Relaxed surfaces of Zn3SbTe2 (P3m1)

Miller indices refer to the conventional cell with roughly a = 4.3 Å, c = 10.6 Å. A slab's termination, or an adsorbate's site, needn't be the most stable one. Unless it was free, the lattice is the bulk crystal's, which may come from another functional.

A (01-12) slab (5 Sb, 10 Te and 15 Zn atoms), relaxed in r2SCAN+rVV10 with the first 12 atoms held:
30
Lattice="4.2314 0 0 0 13.0106 0 0 0 28.8957" pbc="T T F"
Zn 0 5.747 11.643
Te 0 0.585 12.205
Zn 2.116 2.069 12.672
Te 2.116 9.975 13.196
Zn 0 11.435 13.679
Sb 0 6.277 14.238
Zn 2.116 7.812 14.67
Te 2.116 2.649 15.233
Zn 0 4.133 15.7
Te 0 12.039 16.223
Zn 2.116 0.489 16.706
Sb 2.116 8.341 17.266
Te 2.116 6.251 6.578
Zn 0 6.992 7.87
Zn 2.116 4.246 8.151
Te 2.116 11.685 8.862
Sb 0 2.794 9.03
Zn 0 12.97 9.687
Te 0 8.023 10.198
Zn 2.116 9.661 10.544
Sb 2.116 4.07 10.983
Zn 0 9.876 17.773
Te 0 4.849 18.238
Zn 2.116 6.322 18.907
Zn 0 2.536 19.191
Te 2.116 1.107 19.361
Zn 2.116 11.665 20.242
Sb 0 10.312 20.364
Zn 0 7.904 21.233
Te 2.116 6.466 21.528

A (01-12) slab (5 Sb, 10 Te and 15 Zn atoms), relaxed in r2SCAN+rVV10 with the first 12 atoms held:
30
Lattice="4.2314 0 0 0 13.0106 0 0 0 28.8562" pbc="T T F"
Zn 2.116 9.371 11.641
Sb 2.116 4.213 12.201
Zn 0 5.747 12.633
Te 0 0.585 13.196
Zn 2.116 2.069 13.663
Te 2.116 9.975 14.186
Zn 0 11.435 14.669
Sb 0 6.277 15.228
Zn 2.116 7.812 15.661
Te 2.116 2.649 16.223
Zn 0 4.133 16.69
Te 0 12.039 17.213
Te 0 9.655 6.805
Te 2.116 6.126 7.557
Zn 2.116 10.505 7.929
Zn 0 7.48 8.333
Zn 2.116 4.344 9.282
Sb 0 2.933 10.109
Te 2.116 11.76 10.177
Zn 0 0.263 10.619
Te 0 7.923 11.015
Zn 2.116 0.472 17.662
Sb 2.116 8.505 18.157
Zn 0 9.927 18.846
Zn 2.116 6.208 19.178
Te 0 4.717 19.387
Zn 0 2.284 20.117
Te 2.116 0.892 20.366
Zn 2.116 11.279 21.02
Sb 0 9.841 21.441

A (11-21) slab (5 Sb, 10 Te and 15 Zn atoms), relaxed in r2SCAN+rVV10 with the first 12 atoms held:
30
Lattice="7.3289 0 0 3.6645 10.9561 0 0 0 24.4615" pbc="T T F"
Te 8.55 9.2 10.407
Zn 3.664 10.144 10.593
Sb 7.329 1.735 11.094
Zn 2.443 2.74 11.292
Te 2.443 5.309 11.797
Zn 4.886 6.225 11.978
Te 4.886 8.791 12.483
Zn 7.329 9.736 12.669
Sb 3.664 1.326 13.17
Zn 6.107 2.331 13.368
Te 6.107 4.9 13.873
Zn 8.55 5.817 14.054
Te 2.18 6.366 7.36
Zn 2.62 4.017 8.022
Te 4.608 9.769 8.068
Zn 4.431 7.251 8.295
Zn 6.872 10.46 8.939
Sb 3.671 2.04 9.072
Zn 5.897 3.182 9.62
Te 6.065 5.771 9.631
Zn 8.571 6.637 9.854
Te 8.709 8.369 14.411
Zn 3.78 9.399 14.814
Sb 7.269 0.99 15.303
Zn 2.186 2.499 15.318
Zn 4.623 5.981 15.718
Zn 7.129 9.563 16.045
Sb 4.413 1.102 16.079
Te 2.322 4.892 16.231
Te 5.028 8.274 16.85

A (10-10) slab (8 Sb, 16 Te and 24 Zn atoms), relaxed in r2SCAN+rVV10 with the first 16 atoms held:
48
Lattice="8.4627 0 0 0 10.7499 0 0 0 27.7164" pbc="T T F"
Zn 2.116 7.177 12.026
Zn 6.347 7.177 12.026
Te 2.116 9.793 12.026
Te 6.347 9.793 12.026
Zn 0 0.005 13.247
Zn 4.231 0.005 13.247
Sb 0 2.601 13.247
Sb 4.231 2.601 13.247
Zn 2.116 3.625 14.469
Zn 6.347 3.625 14.469
Te 2.116 6.243 14.469
Te 6.347 6.243 14.469
Zn 0 7.177 15.69
Zn 4.231 7.177 15.69
Te 0 9.793 15.69
Te 4.231 9.793 15.69
Te 2.117 6.629 6.739
Te 6.348 6.003 7.239
Zn 2.115 4.441 7.883
Zn 4.27 7.435 8.083
Zn 8.427 7.435 8.082
Te 4.271 10.04 8.086
Te 8.423 10.039 8.086
Zn 6.343 4.704 9.423
Sb 2.116 2.516 9.485
Zn 2.115 10.516 9.459
Zn 6.347 10.547 9.531
Te 0.024 6.405 10.686
Te 4.208 6.406 10.686
Sb 6.347 2.444 10.788
Zn 0.366 3.81 10.885
Zn 3.865 3.812 10.886
Sb 2.116 2.621 16.843
Zn 2.116 0.027 16.889
Zn 6.347 0.104 16.874
Sb 6.348 2.68 16.954
Zn -0.001 3.47 18.217
Zn 4.233 3.471 18.216
Te 4.299 6.212 18.175
Te 8.394 6.212 18.175
Zn 2.115 7.349 18.756
Zn 6.347 7.612 18.829
Te 2.118 9.776 19.424
Te 6.35 10.055 19.54
Zn 0.12 0.574 20.051
Zn 4.115 0.573 20.051
Sb 0.712 2.949 20.723
Sb 3.528 2.949 20.724

A (01-11) slab (5 Sb, 10 Te and 15 Zn atoms), relaxed in r2SCAN+rVV10 with the first 12 atoms held:
30
Lattice="4.2314 0 0 -2.1157 11.3573 0 0 0 29.0105" pbc="T T F"
Zn 2.116 1.187 11.465
Zn 0 5.007 11.453
Zn 2.116 8.764 11.463
Te 2.116 1.065 14.088
Sb 0 4.826 14.096
Te 2.116 8.668 14.077
Zn 0 2.37 14.933
Zn 2.116 6.19 14.922
Zn 0 9.946 14.932
Te 0 9.85 17.545
Te 0 2.247 17.556
Sb 2.116 6.009 17.565
Te 2.116 7.057 6.677
Te 0 10.699 6.926
Zn 0 8.185 7.82
Zn 2.116 4.911 7.93
Zn 0 0.207 8.129
Sb 0 3.061 8.297
Sb 2.116 3.553 10.39
Te 0 7.524 10.468
Te 2.116 11.241 10.71
Zn 2.116 3.58 18.314
Zn 2.116 11.127 18.309
Zn 0 7.319 18.488
Te 2.116 3.552 21.131
Te 2.116 11.088 21.091
Sb 0 7.409 21.151
Zn 2.116 1.067 21.343
Zn 0 4.949 21.428
Zn 2.116 8.563 21.636

A (01-13) slab (5 Sb, 10 Te and 15 Zn atoms), relaxed in r2SCAN+rVV10 with the first 10 atoms held:
30
Lattice="4.2314 0 0 -2.1157 15.3758 0 0 0 26.4" pbc="T T F"
Sb 2.116 4.438 11.452
Zn 0 6.028 11.574
Te 2.116 10.478 12.264
Zn 0 12.005 12.45
Te 0 1.077 13.142
Zn 2.116 2.624 13.308
Sb 0 7.058 14.014
Zn 2.116 8.648 14.136
Te 0 13.098 14.826
Zn 2.116 14.625 15.012
Te 2.116 5.386 6.601
Zn 0 6.385 7.651
Te 2.116 11.079 7.76
Zn 2.116 3.736 8.583
Zn 0 12.208 8.664
Sb 0 2.568 9.515
Te 0 7.884 9.718
Zn 2.116 9.451 9.816
Te 0 13.968 10.536
Zn 0 0.178 10.692
Te 2.116 3.722 15.71
Zn 0 5.353 16.017
Sb 2.116 9.661 16.59
Zn 0 11.211 16.608
Zn 2.116 1.538 17.005
Te 0 0.157 17.569
Zn 2.116 7.492 17.981
Te 0 6.124 18.53
Zn 2.116 12.966 18.49
Sb 0 11.572 19.201

A (01-14) slab (5 Sb, 10 Te and 15 Zn atoms), relaxed in r2SCAN+rVV10 with the first 6 atoms held:
30
Lattice="4.2314 0 0 0 18.1773 0 0 0 23.0521" pbc="T T F"
Zn 2.116 2.958 11.504
Zn 2.116 9.039 11.474
Te 0 13.542 11.53
Zn 2.116 15.08 11.499
Te 0 1.404 11.557
Sb 0 7.448 11.578
Te 0 7.498 6.894
Te 0 13.476 6.959
Sb 0 1.672 7.194
Zn 2.116 2.957 7.681
Zn 2.116 8.7 7.696
Zn 2.116 14.701 7.732
Zn 0 6.248 9.182
Zn 0 12.185 9.233
Zn 0 0.084 9.256
Te 2.116 10.625 9.397
Te 2.116 16.653 9.395
Sb 2.116 4.699 9.572
Zn 0 11.868 13.424
Te 2.116 4.387 13.728
Zn 0 5.981 13.771
Te 2.116 16.349 13.791
Zn 0 17.998 13.763
Sb 2.116 10.397 13.858
Zn 2.116 14.022 15.093
Zn 2.116 2.388 15.327
Zn 2.116 8.389 15.477
Te 0 1.129 16.042
Sb 0 12.546 15.954
Te 0 7.115 16.162
